Relaxed surfaces of Sc2NbN (Immm)

Miller indices refer to the conventional cell with roughly a = 3.2 Å, b = 4.4 Å, c = 9.7 Å. A slab's termination, or an adsorbate's site, needn't be the most stable one. Unless it was free, the lattice is the bulk crystal's, which may come from another functional.

A (001) slab (3 N, 3 Nb and 6 Sc atoms), relaxed in r2SCAN:
12
Lattice="3.2295 0 0 0 4.2582 0 0 0 27.8243" pbc="T T F"
Sc 0 0 7.504
N 1.615 0 8.956
Nb 1.615 2.129 9.006
Sc 0 0 10.503
Sc 1.615 2.129 12.394
Nb 0 0 13.912
N 0 2.129 13.912
Sc 1.615 2.129 15.43
Sc 0 0 17.321
Nb 1.615 2.129 18.818
N 1.615 0 18.869
Sc 0 0 20.32
